Relaxed structures: Fe9Al8In4

Biaxial strain was applied to Fe9Al8In4 in the (100) plane. Positive strain is tensile. Indices refer to the conventional cell of the ordered crystal (P1). The atoms and the rest of the lattice relaxed, so that the only stress is the imposed one.

Fe9Al8In4 (P1), +0.75% biaxial strain in the (100) plane, spin-polarized, relaxed in PBEsol:
21
Lattice="-1.2856 6.4095 -0.0017 -1.5341 1.5224 5.9101 7.9962 -0.0009 0.0032" pbc="T T T"
Fe 0.063 0.012 0.005
Al 2.633 0.356 0.225
Fe 0.337 4.44 0.418
Al 2.674 3.617 1.012
Fe 4.452 1.795 1.307
In 5.786 4.097 1.261
Al 0.014 2.145 1.555
Fe 5.208 6.693 1.995
Al -0.38 5.933 2.366
Fe 1.089 3.944 2.771
In 2.675 6.034 2.767
Al 2.441 1.927 3.127
Fe 4.061 3.856 3.18
Al 5.621 2.022 3.515
Fe 0.053 1.309 3.917
Al 5.255 5.779 4.318
Fe 0.562 6.209 4.624
In -0.592 3.836 4.684
Al 2.442 4.158 4.919
Fe 4.867 3.564 5.502
In 2.505 7.581 5.646

Fe9Al8In4 (P1), +0.75% biaxial strain in the (100) plane, spin-polarized, relaxed in r2SCAN:
21
Lattice="-1.297 6.5208 0.007 -1.5611 1.5542 6.002 8.0383 -0.0068 -0.0208" pbc="T T T"
Fe 0.049 0.013 0.003
Al 2.63 0.403 0.223
Fe 0.342 4.524 0.43
Al 2.689 3.641 1.024
Fe 4.518 1.816 1.309
In 5.849 4.158 1.309
Al 0.065 2.173 1.556
Fe 5.234 6.837 2.014
Al -0.364 6.075 2.389
Fe 1.07 4.03 2.792
In 2.667 6.134 2.781
Al 2.446 1.969 3.179
Fe 4.071 3.921 3.236
Al 5.607 2.042 3.571
Fe 0.016 1.317 3.968
Al 5.251 5.875 4.381
In -0.634 3.909 4.735
Fe 0.534 6.311 4.692
Al 2.413 4.243 4.976
Fe 4.859 3.617 5.583
In 2.489 7.675 5.73

Fe9Al8In4 (P1), +1.5% biaxial strain in the (100) plane, spin-polarized, relaxed in PBEsol:
21
Lattice="-1.2952 6.4573 -0.0041 -1.5424 1.5322 5.8783 8.0558 -0.0009 0.0075" pbc="T T T"
Fe 0.064 0.012 0.005
Al 2.652 0.355 0.226
Fe 0.341 4.475 0.413
Al 2.696 3.654 1.001
Fe 4.476 1.816 1.311
In 5.827 4.133 1.251
Al 0.013 2.173 1.551
Fe 5.258 6.756 1.987
Al -0.381 5.976 2.35
Fe 1.104 3.985 2.753
In 2.71 6.079 2.764
Al 2.447 1.938 3.1
Fe 4.089 3.87 3.162
Al 5.667 2.035 3.502
Fe 0.047 1.303 3.898
Al 5.299 5.807 4.292
Fe 0.57 6.255 4.6
In -0.591 3.859 4.657
Al 2.464 4.172 4.896
Fe 4.909 3.586 5.477
In 2.521 7.647 5.62

Fe9Al8In4 (P1), +1.5% biaxial strain in the (100) plane, spin-polarized, relaxed in r2SCAN:
21
Lattice="-1.3066 6.5694 -0.0006 -1.5683 1.5595 5.9711 8.0982 -0.0068 -0.0153" pbc="T T T"
Fe 0.05 0.014 0.003
Al 2.647 0.406 0.226
Fe 0.344 4.56 0.419
Al 2.707 3.676 1.012
Fe 4.549 1.839 1.314
In 5.894 4.196 1.297
Al 0.064 2.2 1.555
Fe 5.279 6.902 1.998
Al -0.365 6.122 2.367
Fe 1.083 4.078 2.774
In 2.705 6.176 2.772
Al 2.45 1.98 3.155
Fe 4.102 3.923 3.213
Al 5.658 2.05 3.563
Fe 0.015 1.305 3.954
Al 5.296 5.897 4.349
In -0.633 3.927 4.709
Fe 0.544 6.348 4.664
Al 2.436 4.252 4.95
Fe 4.901 3.634 5.56
In 2.506 7.735 5.698

Fe9Al8In4 (P1), +2.25% biaxial strain in the (100) plane, spin-polarized, relaxed in PBEsol:
21
Lattice="-1.3048 6.5047 -0.0053 -1.5509 1.5424 5.8468 8.1153 -0.001 0.0117" pbc="T T T"
Fe 0.068 0.011 0.003
Al 2.671 0.354 0.227
Fe 0.344 4.512 0.407
Al 2.715 3.689 0.991
In 5.868 4.168 1.241
Fe 4.495 1.839 1.317
Al 0.012 2.203 1.549
Fe 5.311 6.82 1.978
Al -0.382 6.018 2.335
Fe 1.121 4.027 2.737
In 2.746 6.125 2.76
Al 2.451 1.947 3.075
Fe 4.115 3.879 3.144
Al 5.714 2.048 3.49
Fe 0.041 1.294 3.88
Al 5.342 5.834 4.266
In -0.589 3.882 4.632
Fe 0.578 6.302 4.575
Al 2.487 4.186 4.874
Fe 4.952 3.607 5.454
In 2.535 7.715 5.595

Fe9Al8In4 (P1), +2.25% biaxial strain in the (100) plane, spin-polarized, relaxed in r2SCAN (doubtful):
21
Lattice="-1.3164 6.6177 -0.0459 -1.5701 1.5318 5.9341 8.1579 -0.0068 -0.0021" pbc="T T T"
Fe 0.048 0.023 0.01
Al 2.653 0.381 0.246
Fe 0.332 4.58 0.38
Al 2.694 3.725 0.956
In 5.918 4.265 1.23
Fe 4.588 1.909 1.363
Al 0.038 2.253 1.571
Fe 5.329 6.967 1.944
Al -0.37 6.168 2.297
In 2.778 6.214 2.743
Fe 1.121 4.158 2.764
Al 2.413 1.953 3.121
Fe 4.116 3.829 3.113
Al 5.735 2.02 3.583
Fe 0.015 1.257 3.943
Al 5.371 5.86 4.257
Fe 0.56 6.336 4.586
In -0.597 3.895 4.69
Al 2.489 4.197 4.922
Fe 4.968 3.639 5.525
In 2.515 7.799 5.617

Fe9Al8In4 (P1), +2.25% biaxial strain in the (100) plane, other dimensions held, spin-polarized, relaxed in PBEsol:
21
Lattice="-1.3047 6.505 0.0003 -1.5598 1.5463 5.942 8.1153 -0.001 -0.0006" pbc="T T T"
Fe 0.064 0.014 0.005
Al 2.668 0.345 0.223
Fe 0.341 4.506 0.422
Al 2.711 3.68 1.01
Fe 4.514 1.83 1.324
In 5.865 4.165 1.257
Al 0.006 2.194 1.57
Fe 5.298 6.812 2.008
Al -0.385 6.02 2.376
Fe 1.113 4.019 2.779
In 2.727 6.126 2.794
Al 2.458 1.956 3.134
Fe 4.115 3.897 3.193
Al 5.704 2.054 3.537
Fe 0.037 1.307 3.937
Al 5.342 5.847 4.333
In -0.589 3.887 4.708
Fe 0.56 6.311 4.652
Al 2.482 4.2 4.948
Fe 4.944 3.617 5.523
In 2.532 7.715 5.684

Fe9Al8In4 (P1), +2.25% biaxial strain in the (100) plane, other dimensions held, spin-polarized, relaxed in r2SCAN:
21
Lattice="-1.3163 6.6179 0.0099 -1.5877 1.5792 6.0313 8.158 -0.0069 -0.0259" pbc="T T T"
Fe 0.049 0.025 0.012
Al 2.65 0.382 0.242
Fe 0.332 4.585 0.424
Al 2.698 3.723 0.992
In 5.924 4.264 1.273
Fe 4.597 1.909 1.373
Al 0.044 2.246 1.593
Fe 5.314 6.98 2.009
Al -0.375 6.181 2.39
Fe 1.108 4.145 2.811
In 2.747 6.23 2.813
Al 2.42 1.982 3.189
Fe 4.11 3.871 3.186
Al 5.721 2.045 3.628
Fe 0.006 1.3 4.006
Al 5.353 5.912 4.357
Fe 0.538 6.399 4.709
In -0.612 3.947 4.774
Al 2.465 4.252 5.008
Fe 4.95 3.683 5.612
In 2.502 7.841 5.751
